Relaxed point defects in ThCa3Sc8O16 (Pm)

Each is one defect in a periodic cell, named by the atoms that it adds and removes. Nearby atoms may have rearranged, and its site needn't be the most stable one. Unless it was free, the lattice is the bulk crystal's, which may come from another functional.

One O vacancy (Ca9O47Sc24Th3, net moment 1.1 μB), relaxed in r2SCAN:
83
Lattice="0 -9.4537 0 -9.4996 0 0.0054 -0.013 0 -11.2026" pbc="T T T"
O -3.601 -9.447 -10.944
O -3.601 -6.309 -10.944
O -3.604 -3.151 -10.921
O -0.766 -6.301 -10.327
O -0.764 -3.151 -10.32
O -0.766 -0.001 -10.327
Sc -5.52 -9.445 -9.983
Sc -5.52 -6.311 -9.983
Sc -5.521 -3.151 -9.982
Sc -8.832 -7.878 -9.928
Sc -8.822 -4.729 -9.933
Sc -8.822 -1.573 -9.933
Ca -2.459 -7.878 -9.471
Ca -2.431 -4.73 -9.483
Ca -2.431 -1.573 -9.483
O -7.517 -6.302 -9.298
O -7.517 -3.151 -9.296
O -7.517 -0.001 -9.298
O -4.971 -7.878 -8.79
O -4.96 -4.728 -8.8
O -4.96 -1.575 -8.8
O -0.142 -7.878 -8.026
O -0.146 -4.724 -8.031
O -0.146 -1.579 -8.031
O -2.737 -6.288 -7.619
O -2.737 -0.015 -7.619
O -2.764 -3.151 -7.528
Ca -7.147 -7.878 -7.334
Ca -7.185 -4.724 -7.331
Ca -7.185 -1.578 -7.331
Sc -0.761 -6.301 -6.86
Sc -4.1 -4.763 -6.883
Sc -4.1 -1.539 -6.883
Sc -0.761 -0.002 -6.86
Sc -4.053 -7.878 -6.799
Sc -0.76 -3.151 -6.848
O -5.549 -6.281 -6.489
O -5.549 -3.151 -6.477
O -5.549 -0.021 -6.489
O -8.325 -9.452 -5.837
O -8.325 -6.305 -5.837
O -8.329 -3.151 -5.838
O -1.222 -7.878 -5.395
O -1.182 -4.733 -5.396
O -1.182 -1.569 -5.396
O -4.014 -4.645 -4.773
O -4.014 -1.658 -4.773
Sc -5.507 -9.444 -4.428
Sc -8.697 -7.878 -4.422
Sc -5.507 -6.312 -4.428
Sc -8.711 -4.727 -4.418
Sc -5.526 -3.151 -4.405
Sc -8.711 -1.575 -4.418
Th -2.357 -6.286 -3.826
Th -2.358 -3.151 -3.813
Th -2.357 -0.017 -3.826
O -6.794 -7.878 -3.577
O -6.795 -4.707 -3.599
O -6.795 -1.595 -3.599
O -9.424 -9.446 -3.224
O -9.424 -6.31 -3.224
O -9.441 -3.151 -3.222
O -4.426 -6.295 -2.5
O -4.426 -0.008 -2.5
O -4.45 -3.151 -2.45
O -1.982 -7.878 -1.872
O -1.988 -4.717 -1.829
O -1.988 -1.585 -1.829
Ca -7.079 -9.452 -1.709
Ca -7.079 -6.304 -1.709
Ca -7.073 -3.151 -1.687
Sc -4.016 -7.878 -1.153
Sc -0.654 -6.303 -1.181
Sc -0.651 -3.151 -1.172
Sc -0.654 0 -1.181
Sc -4.017 -4.726 -1.125
Sc -4.017 -1.577 -1.125
O -8.728 -7.878 -0.84
O -8.723 -4.728 -0.843
O -8.723 -1.574 -0.843
O -5.906 -7.878 -0.293
O -5.912 -4.729 -0.28
O -5.912 -1.573 -0.28
